Relaxed structures from a DFT study of CHCNH2 adsorbed on Co(0001)

They can include metastable forms and reference structures, such as a clean host or a free molecule. Learned potentials proposed many of the starting structures, and made any amorphous part.

A slab (C2Co64H3N, net moment 102.7 μB), relaxed in rev-vdW-DF2 with the first 32 atoms held:
70
Lattice="9.913 0 0 -4.9565 8.5849 0 0 0 22.5" pbc="T T F"
Co 0 1.431 6
Co 2.478 1.431 6
Co 4.957 1.431 6
Co 7.435 1.431 6
Co -1.239 3.577 6
Co 1.239 3.577 6
Co 3.717 3.577 6
Co 6.196 3.577 6
Co -2.478 5.723 6
Co 0 5.723 6
Co 2.478 5.723 6
Co 4.957 5.723 6
Co -3.717 7.87 6
Co -1.239 7.87 6
Co 1.239 7.87 6
Co 3.717 7.87 6
Co 1.239 0.715 8.001
Co 3.717 0.715 8.001
Co 6.196 0.715 8.001
Co 8.674 0.715 8.001
Co 0 2.862 8.001
Co 2.478 2.862 8.001
Co 4.957 2.862 8.001
Co 7.435 2.862 8.001
Co -1.239 5.008 8.001
Co 1.239 5.008 8.001
Co 3.717 5.008 8.001
Co 6.196 5.008 8.001
Co -2.478 7.154 8.001
Co 0 7.154 8.001
Co 2.478 7.154 8.001
Co 4.957 7.154 8.001
Co 0.006 1.427 10.032
Co 2.482 1.427 10.03
Co 4.963 1.433 10.032
Co 7.442 1.426 10.032
Co -1.231 3.576 10.033
Co 1.244 3.576 10.032
Co -2.472 5.721 10.027
Co 0.006 5.722 10.033
Co 2.483 5.723 10.028
Co -3.723 7.855 10.049
Co -1.231 7.874 10.03
Co 1.243 7.874 10.032
Co 3.729 3.577 10.053
Co 6.197 3.576 10.055
Co 4.962 5.726 10.057
Co 3.735 7.856 10.05
Co 1.249 0.718 11.962
Co 3.723 0.728 11.97
Co 6.198 0.728 11.973
Co 8.671 0.72 11.964
Co 2.457 2.844 11.976
Co 7.463 2.844 11.978
Co 0.004 2.856 11.972
Co 4.961 2.872 12.04
Co -1.223 5.004 11.975
Co 1.23 5.005 11.975
Co 3.619 4.981 12.04
Co 6.3 4.985 12.039
Co -2.436 7.167 11.951
Co 0.004 7.157 11.977
Co 2.445 7.168 11.953
Co 4.962 7.181 12.09
C 4.96 5.64 13.309
C 4.953 4.244 13.441
N 4.968 6.776 14.158
H 4.949 3.763 14.43
H 5.826 6.942 14.69
H 4.113 6.957 14.689

A slab (C2Co64H3N, net moment 103.2 μB), relaxed in rev-vdW-DF2 with the first 32 atoms held:
70
Lattice="9.913 0 0 -4.9565 8.5849 0 0 0 22.5" pbc="T T F"
Co 0 1.431 6
Co 2.478 1.431 6
Co 4.957 1.431 6
Co 7.435 1.431 6
Co -1.239 3.577 6
Co 1.239 3.577 6
Co 3.717 3.577 6
Co 6.196 3.577 6
Co -2.478 5.723 6
Co 0 5.723 6
Co 2.478 5.723 6
Co 4.957 5.723 6
Co -3.717 7.87 6
Co -1.239 7.87 6
Co 1.239 7.87 6
Co 3.717 7.87 6
Co 1.239 0.715 8.001
Co 3.717 0.715 8.001
Co 6.196 0.715 8.001
Co 8.674 0.715 8.001
Co 0 2.862 8.001
Co 2.478 2.862 8.001
Co 4.957 2.862 8.001
Co 7.435 2.862 8.001
Co -1.239 5.008 8.001
Co 1.239 5.008 8.001
Co 3.717 5.008 8.001
Co 6.196 5.008 8.001
Co -2.478 7.154 8.001
Co 0 7.154 8.001
Co 2.478 7.154 8.001
Co 4.957 7.154 8.001
Co 0.008 1.422 10.046
Co 2.48 1.42 10.046
Co 4.964 1.437 10.041
Co 7.438 1.436 10.042
Co -1.23 3.572 10.033
Co 1.245 3.572 10.035
Co 3.72 3.573 10.033
Co 6.202 3.585 10.036
Co 0.008 5.724 10.032
Co 2.482 5.723 10.033
Co -3.713 7.861 10.05
Co -1.232 7.873 10.03
Co 1.245 7.872 10.037
Co 3.721 7.874 10.029
Co -2.474 5.723 10.051
Co 4.963 5.724 10.051
Co 1.243 0.696 12.025
Co 3.746 0.729 11.975
Co 6.199 0.722 11.983
Co 8.652 0.729 11.975
Co 0.008 2.848 11.972
Co 2.479 2.847 11.97
Co 4.964 2.886 11.977
Co 7.433 2.887 11.978
Co -1.214 4.993 11.97
Co 1.243 4.998 11.974
Co 3.699 4.992 11.971
Co 6.199 5.061 12.039
Co -2.385 7.145 12.04
Co 0.013 7.15 11.973
Co 4.87 7.141 12.038
Co 2.472 7.151 11.973
C -3.711 7.802 13.387
C 6.169 6.389 13.532
H -3.71 8.445 14.285
H 6.214 4.794 14.849
N 6.133 5.801 14.765
H -3.596 6.354 15.599
